Relaxed structures from a DFT study of interstitial H near the interface of Al2O3 on Al0.25Ga0.75N(0001)

They can include metastable forms and reference structures, such as a clean host or a free molecule. Learned potentials proposed many of the starting structures, and made any amorphous part.

A periodic cell (Al142Ga112H9N150O158, net moment 1 μB), relaxed in HSE06:
571
Lattice="11.037 11.47 0 -11.92 11.47 0 -0.3357 -0.4538 23.5157" pbc="T T T"
N -8.433 12.356 0.019
N 3.043 12.354 0.017
N -6.348 14.649 0.047
N 5.129 14.649 0.046
N 2.526 3.998 0.123
N -0.533 4.793 0.123
N -3.641 5.494 0.074
N 0.798 10.09 0.065
N 2.083 15.468 0.122
N -0.974 16.264 0.12
N -4.082 16.965 0.073
N 0.356 21.561 0.068
N 0.352 1.682 0.208
N 4.705 6.29 0.208
N -4.563 8.594 0.19
N 6.915 8.594 0.191
N -0.089 13.152 0.206
N -3.2 13.868 0.157
N 8.277 13.868 0.16
N 4.264 17.76 0.209
N 1.73 7.081 0.286
N -1.444 7.844 0.334
N -7.536 9.329 0.257
N 3.94 9.328 0.253
N -2.369 10.922 0.33
N 9.109 10.922 0.334
N -5.39 11.634 0.324
N 6.088 11.633 0.323
N 1.289 18.552 0.286
N -1.885 19.314 0.331
Al -6.752 12.929 0.731
Al 4.725 12.928 0.729
Ga -9.741 13.649 0.728
Ga 1.737 13.649 0.726
Ga -4.576 15.189 0.691
Ga 6.901 15.188 0.691
Ga -1.008 3.005 0.758
Ga 1.218 5.254 0.809
Ga -1.913 5.999 0.813
Ga -4.945 6.764 0.783
Ga -8.917 10.624 0.762
Ga 2.561 10.623 0.761
Ga -0.527 11.339 0.809
Ga -1.448 14.476 0.755
Ga -7.604 15.934 0.771
Ga 3.873 15.935 0.77
Ga 0.776 16.724 0.807
Ga -2.354 17.47 0.811
Ga -5.387 18.234 0.783
Ga -0.969 22.81 0.812
Al 3.481 7.574 0.85
Ga 0.35 8.353 0.856
Ga -2.818 9.095 0.902
Ga 8.661 9.093 0.903
Al -5.82 9.836 0.865
Al 5.657 9.836 0.863
Al -3.642 12.189 0.884
Al 7.835 12.188 0.886
Al 3.04 19.044 0.851
Ga -0.091 19.823 0.856
N -0.97 2.97 2.711
N 4.308 4.492 2.73
N -4.963 6.8 2.739
N 6.515 6.8 2.739
N 3.392 7.562 2.737
N 5.652 9.892 2.749
N -8.934 10.67 2.724
N 2.545 10.67 2.723
N -6.756 12.865 2.676
N 4.722 12.865 2.675
N -9.773 13.64 2.704
N 1.706 13.64 2.702
N -1.411 14.441 2.709
N -4.529 15.197 2.691
N 6.949 15.197 2.691
N 3.867 15.962 2.73
N 2.951 19.032 2.738
N 1.233 5.303 2.762
N -1.873 6.014 2.767
N 0.387 8.308 2.797
N -2.761 9.092 2.819
N 8.717 9.091 2.819
N -5.826 9.892 2.751
N -0.536 11.372 2.752
N 10.942 11.372 2.755
N -3.685 12.154 2.763
N 7.793 12.154 2.764
N 0.792 16.773 2.76
N -2.315 17.484 2.766
N -0.055 19.779 2.797
Ga 2.543 3.977 3.347
Ga -7.618 9.368 3.349
Ga 3.861 9.367 3.349
Al -5.424 11.654 3.339
Al 6.054 11.654 3.339
Al -8.484 12.402 3.339
Al 2.995 12.402 3.337
Ga -6.288 14.665 3.322
Ga 5.19 14.665 3.321
Ga 2.102 15.447 3.345
Ga 0.359 1.699 3.357
Ga -0.535 4.748 3.383
Ga -3.654 5.504 3.359
Ga 4.746 6.284 3.354
Al 1.676 7.046 3.376
Ga -1.417 7.807 3.384
Ga -4.533 8.58 3.406
Ga 6.946 8.58 3.406
Ga 0.803 10.117 3.398
Ga -2.321 10.891 3.393
Ga 9.157 10.891 3.395
Ga -0.082 13.169 3.354
Ga -3.192 13.947 3.354
Ga 8.286 13.947 3.356
Ga -0.977 16.218 3.381
Ga -4.095 16.974 3.358
Ga 4.305 17.755 3.353
Al 1.234 18.516 3.376
Ga -1.858 19.277 3.384
Ga 0.361 21.587 3.4
N -5.403 11.651 5.241
N 6.076 11.65 5.241
N 0.309 1.724 5.315
N -2.699 2.478 5.315
N 2.54 3.978 5.299
N -0.554 4.708 5.342
N -3.671 5.545 5.313
N -6.687 6.316 5.311
N 4.791 6.316 5.312
N 1.662 7.037 5.275
N -1.447 7.839 5.334
N -7.643 9.389 5.3
N 3.836 9.389 5.3
N -10.657 10.129 5.346
N 0.822 10.129 5.344
N -2.309 10.841 5.346
N 9.169 10.841 5.348
N -8.52 12.369 5.257
N 2.96 12.369 5.255
N -0.132 13.194 5.313
N -3.141 13.948 5.314
N -6.28 14.686 5.281
N 5.2 14.686 5.28
N 2.099 15.448 5.298
N -0.996 16.179 5.341
N -4.113 17.016 5.313
N 1.22 18.507 5.275
N -1.888 19.31 5.335
N -4.494 8.564 5.357
N 6.985 8.563 5.358
Ga 2.093 2.195 5.947
Al -0.977 2.96 5.948
Ga -4.067 3.735 5.917
Ga 4.315 4.508 5.892
Ga -1.877 6.027 5.922
Al -4.951 6.808 5.91
Al 6.527 6.807 5.91
Ga -8.052 7.584 5.915
Ga 3.426 7.584 5.915
Ga 0.344 8.329 5.936
Al -2.747 9.087 5.93
Al 8.731 9.087 5.931
Ga -5.85 9.87 5.913
Ga 5.629 9.871 5.913
Al -8.931 10.634 5.925
Al 2.548 10.634 5.923
Ga -3.638 12.152 5.923
Ga 7.841 12.152 5.925
Ga -6.749 12.901 5.9
Ga 4.731 12.901 5.9
Ga 1.652 13.665 5.943
Al -1.419 14.43 5.945
Ga -4.509 15.205 5.916
Ga 3.876 15.978 5.89
Ga 0.778 16.725 5.949
Ga -2.319 17.498 5.921
Ga -0.097 19.799 5.936
Ga -0.093 -0.079 5.963
Ga 1.22 5.255 5.95
Ga -0.534 11.392 5.961
N 4.268 4.499 7.834
N -4.945 6.811 7.797
N 6.532 6.809 7.798
N -2.726 9.102 7.826
N 8.752 9.102 7.827
N -8.913 10.612 7.826
N 2.567 10.612 7.824
N 3.829 15.97 7.832
N -0.058 -0.047 7.921
N 2.057 2.234 7.926
N -0.979 2.909 7.859
N -4.041 3.704 7.869
N 1.251 5.232 7.925
N -1.86 6.014 7.864
N -8.046 7.626 7.868
N 3.433 7.627 7.868
N 0.348 8.32 7.884
N -5.894 9.88 7.861
N 5.585 9.88 7.862
N -0.499 11.424 7.918
N -3.637 12.179 7.882
N 7.843 12.179 7.885
N -6.763 12.918 7.852
N 4.719 12.92 7.852
N 1.617 13.702 7.921
N -1.422 14.38 7.856
N -4.484 15.173 7.869
N 0.81 16.7 7.926
N -2.303 17.485 7.863
N -0.094 19.788 7.886
Ga -6.719 6.303 8.413
Ga 4.757 6.302 8.414
Ga -4.517 8.622 8.436
Ga 6.961 8.621 8.437
Ga -6.294 14.708 8.437
Ga 5.186 14.71 8.438
Al 0.33 1.694 8.544
Al -2.729 2.454 8.458
Al 2.569 3.977 8.484
Ga -0.568 4.723 8.507
Ga -3.637 5.527 8.466
Ga 1.679 7.058 8.505
Ga -1.421 7.797 8.503
Al -7.622 9.383 8.467
Al 3.857 9.383 8.468
Ga -10.67 10.098 8.535
Ga 0.81 10.099 8.533
Ga -2.284 10.89 8.495
Ga 9.194 10.89 8.499
Ga -5.42 11.666 8.499
Ga 6.059 11.666 8.501
Ga -8.527 12.397 8.511
Ga 2.955 12.396 8.507
Al -0.111 13.165 8.538
Al -3.171 13.923 8.457
Al 2.132 15.444 8.477
Ga -1.013 16.192 8.502
Ga -4.08 16.995 8.466
Ga 1.238 18.527 8.506
Ga -1.863 19.266 8.503
N -2.7 2.476 10.341
N -6.705 6.284 10.334
N 4.771 6.282 10.335
N -3.141 13.945 10.34
N 2.649 3.993 10.397
N -3.665 5.541 10.415
N -1.416 7.764 10.45
N -4.537 8.704 10.371
N 6.94 8.701 10.372
N -7.624 9.419 10.364
N 3.856 9.42 10.366
N -2.261 10.889 10.442
N 9.216 10.887 10.447
N -6.316 14.741 10.373
N 5.166 14.745 10.375
N 2.214 15.456 10.389
N -4.108 17.008 10.415
N 0.304 1.685 10.496
N -0.597 4.704 10.477
N 1.697 7.041 10.475
N -10.628 10.046 10.5
N 0.853 10.053 10.498
N -5.458 11.68 10.461
N 6.021 11.681 10.464
N -8.556 12.368 10.481
N 2.929 12.369 10.477
N -0.135 13.162 10.489
N -1.042 16.174 10.474
N 1.255 18.502 10.48
N -1.857 19.233 10.45
Ga -4.071 3.722 10.917
Ga 1.236 5.22 10.912
Ga -4.515 15.187 10.916
Ga 0.794 16.674 10.89
Al -1.019 2.939 11.042
Al 4.386 4.563 10.982
Ga -4.969 6.872 10.959
Ga 6.506 6.869 10.957
Ga -7.98 7.602 10.969
Ga 3.497 7.603 10.97
Ga -2.727 9.113 10.996
Ga 8.749 9.11 10.998
Al -5.883 9.912 10.985
Al 5.596 9.911 10.985
Ga -6.798 12.985 11.024
Ga 4.684 12.99 11.026
Al -1.461 14.409 11.039
Al 3.946 16.037 10.983
Ga 2.082 2.242 11.07
Ga 0.341 8.262 11.141
Al -8.926 10.605 11.107
Al 2.556 10.61 11.108
Ga -3.636 12.163 11.052
Ga 7.843 12.164 11.053
Ga 1.646 13.707 11.062
Ga -0.1 19.728 11.142
Ga -1.936 6.013 11.17
Ga -11.977 11.289 11.182
Ga -0.497 11.299 11.17
Ga -2.381 17.484 11.168
H -3.596 12.187 12.592
H 7.881 12.197 12.593
O 1.143 5.058 12.738
O 6.609 7.347 12.723
O -4.862 7.358 12.722
O -6.144 9.911 12.726
O 5.341 9.905 12.727
O -4.581 14.829 12.748
O -7.166 16.22 12.747
O 4.3 16.235 12.749
O 0.716 16.461 12.72
O -7.591 7.482 12.77
O 3.891 7.479 12.771
O -2.393 8.973 12.82
O -7.182 13.484 12.845
O 4.303 13.501 12.846
O 6.899 14.844 12.752
O -2.844 20.428 12.82
O -1.076 2.989 12.866
O -8.887 10.784 12.905
O 2.603 10.805 12.904
O -1.511 14.451 12.866
O 1.876 2.468 12.989
O -2.475 6.11 13.002
O 0.234 7.909 13.041
O -0.232 10.764 12.979
O 1.441 13.901 12.987
O -2.912 17.581 13.004
O -0.203 19.342 13.043
O -0.679 22.194 12.989
Al -3.301 7.658 13.556
Al -6.222 14.839 13.627
Al 5.256 14.86 13.627
Al -3.753 19.116 13.555
Al -2.718 2.848 13.749
Al 0.5 3.618 13.667
Al -6.145 8.297 13.69
Al 5.333 8.293 13.693
Al -3.158 14.317 13.746
Al 0.074 15.032 13.668
Al 4.022 6.031 13.781
Al -7.312 10.737 13.831
Al 4.174 10.73 13.828
Al 3.558 17.512 13.796
Al 0.398 17.842 13.784
Al 0.829 6.432 13.865
Al -0.872 9.235 13.92
Al -1.338 20.659 13.943
Al -8.599 13.634 13.98
Al 2.893 13.645 13.981
Al -10.334 11.139 14.19
Al 1.151 11.199 14.183
O -0.379 5.303 14.584
O 2.459 6.112 14.644
O -3.22 12.747 14.62
O 8.256 12.746 14.622
O -0.804 16.831 14.598
O 1.974 17.643 14.647
Al -2.16 5.697 14.79
O -4.509 8.566 14.753
O 6.975 8.559 14.752
O -6.365 11.866 14.816
O 5.105 11.867 14.815
O 3.717 15.009 14.848
Al -2.584 17.174 14.792
O -6.363 6.78 14.908
O 5.116 6.778 14.913
O -7.23 9.306 14.864
O 4.251 9.304 14.866
O -7.751 14.98 14.85
O -1.933 7.579 14.989
O -8.812 12.152 14.986
O 2.66 12.18 14.995
O -2.887 15.423 15.049
O -2.323 19.069 14.988
O 0.45 0.771 15.081
O -2.457 3.946 15.063
O 0.762 9.707 15.114
O -1.982 10.193 15.112
O 9.484 10.189 15.112
O -0.004 12.303 15.051
O -5.215 14.376 15.085
O 6.253 14.376 15.085
O 0.311 21.101 15.121
Al -1.744 11.92 15.26
Al 9.731 11.909 15.26
O 0.826 3.323 15.397
Al 6.609 12.549 15.431
Al -4.864 12.551 15.434
O 0.412 14.835 15.403
O -4.391 17.318 15.534
O -3.956 5.84 15.569
H 0.497 7.088 15.761
Al -3.46 9.543 15.829
Al 8.017 9.537 15.837
Al -4.966 7.241 16.006
Al 6.521 7.237 16.007
Al -3.983 4.126 16.197
Al -4.407 15.605 16.182
Al -0.151 4.672 16.303
Al -0.556 16.215 16.329
Al 2.438 6.328 16.394
O -4.19 11.012 16.402
O 7.278 11.004 16.402
Al -7.396 12.214 16.351
Al 4.077 12.223 16.352
Al 1.919 17.816 16.418
Al 0.555 1.904 16.56
Al -7.446 9.025 16.552
Al 4.038 9.029 16.557
Al 0.113 13.408 16.555
Al -7.545 15.304 16.592
Al 3.913 15.327 16.593
O -8.959 8.096 16.73
O 2.536 8.075 16.734
Al 0.984 9.074 16.727
O -1.168 1.276 16.782
O -1.692 5.689 16.821
O -1.602 12.753 16.783
O -2.169 17.158 16.821
Al 0.548 20.568 16.773
O 0.808 6.04 16.864
Al -1.865 7.467 16.904
O 0.303 17.616 16.87
Al -2.272 18.938 16.909
O -3.504 8.186 16.987
O -5.76 12.796 17.033
O 5.719 12.797 17.032
O -3.929 19.64 16.979
O -8.097 13.718 17.14
O 3.384 13.732 17.139
O -6.172 7.939 17.222
O 5.316 7.942 17.223
O -5.975 15.875 17.237
O 5.49 15.868 17.246
O 3.295 5.09 17.299
O -0.677 8.751 17.295
O -7.523 10.654 17.298
O 3.956 10.659 17.297
O 2.829 16.582 17.291
O -1.114 20.244 17.303
O -0.204 3.393 17.562
O -0.643 14.883 17.554
O -2.975 3.704 17.672
O -3.421 15.17 17.669
Al -4.747 11.748 17.927
Al 6.727 11.746 17.925
Al -1.865 2.375 17.959
O -10.408 12.788 18.006
O 1.073 12.796 17.994
Al -2.303 13.852 17.954
O 1.55 9.784 18.334
O -9.916 9.797 18.363
Al -2.393 5.24 18.567
O -3.427 12.569 18.649
Al -2.838 16.712 18.56
O 8.047 12.566 18.65
Al -8.657 13.697 18.817
Al 2.819 13.699 18.814
O -1.765 7.096 18.864
Al -6.417 7.58 18.945
Al 5.063 7.584 18.946
O -2.195 18.581 18.863
Al -1.194 9.214 18.964
Al -1.641 20.675 18.977
O -5.573 10.698 19.084
O 5.902 10.701 19.087
Al -10.399 11.376 19.106
Al 1.083 11.372 19.08
Al -6.032 16.015 19.056
Al 5.443 16.01 19.065
O 2.102 3.585 19.221
Al 2.926 5.213 19.25
O -2.791 10.012 19.223
O 8.682 10.013 19.222
Al -7.393 10.564 19.215
Al 4.084 10.566 19.213
O -0.633 10.924 19.172
O 1.661 15.059 19.218
Al 2.481 16.688 19.247
O -1.077 22.389 19.189
Al 0.274 3.355 19.346
O 4.646 5.921 19.307
O 1.669 6.555 19.341
O -7.741 8.728 19.267
O 3.734 8.73 19.259
Al -0.166 14.834 19.339
O 4.203 17.387 19.307
O 1.239 18.03 19.362
O -0.927 2.056 19.49
O -0.832 4.836 19.504
Al 1.933 8.363 19.512
O -8.522 11.989 19.475
O 2.951 11.986 19.465
O -1.364 13.532 19.483
O -7.139 14.666 19.534
O 4.339 14.658 19.54
O -1.279 16.311 19.501
Al 1.498 19.833 19.53
O -3.952 5.11 19.582
Al -2.073 11.861 19.568
Al 9.4 11.854 19.572
O -4.393 16.586 19.579
Al -0.199 6.571 19.71
Al -4.369 9.597 19.726
Al 7.106 9.602 19.732
Al -0.63 18.041 19.698
O -4.994 8.011 19.812
O 6.484 8.015 19.814
O 0.106 8.422 19.954
O -0.328 19.895 19.961
O -10.338 11.118 21.022
O 1.139 11.11 21.009
O 0.54 3.523 21.226
O 3.036 5.038 21.176
O -7.498 10.525 21.193
O 3.974 10.524 21.189
O -5.213 13.472 21.228
O 6.264 13.47 21.231
O 0.098 14.997 21.222
O 2.597 16.504 21.177
O -9.437 8.584 21.349
O 2.039 8.577 21.337
O -2.636 11.995 21.293
O 8.837 11.993 21.296
O -8.52 13.669 21.43
O 2.952 13.664 21.429
Al -6.702 14.324 21.422
Al 4.773 14.321 21.422
O -6.136 16.148 21.426
O 5.343 16.146 21.426
O -2.552 3.762 21.484
Al -3.897 5.04 21.52
O -0.679 6.282 21.466
O -4.249 9.67 21.497
O 7.227 9.671 21.502
Al 2.73 11.837 21.547
O -2.994 15.234 21.482
Al -4.338 16.512 21.518
O -1.117 17.754 21.46
O -3.472 6.839 21.612
O -6.665 7.554 21.604
O 4.812 7.555 21.602
O -1.461 9.192 21.632
Al 0.468 9.512 21.629
Al -8.74 11.84 21.55
O -3.913 18.31 21.611
O -1.905 20.663 21.63
Al 0.027 20.985 21.633
Al -0.895 4.458 21.723
Al -1.336 15.932 21.717
Al 2.234 3.552 21.755
Al -4.865 7.989 21.76
Al 6.614 7.989 21.761
Al -3.597 13.506 21.777
Al 7.88 13.504 21.781
Al 1.791 15.021 21.753
Al 4.46 5.81 21.856
Al -7.816 8.919 21.906
Al 3.657 8.917 21.901
Al 4.018 17.278 21.856
Al -1.864 7.457 22.024
Al -2.738 10.391 22.026
Al 8.739 10.39 22.031
Al -2.302 18.926 22.02
H 0.009 1.207 22.704
H -0.432 12.678 22.702
H 1.364 6.651 22.783
H -5.697 11.16 22.815
H 5.782 11.16 22.815
H 0.923 18.122 22.783
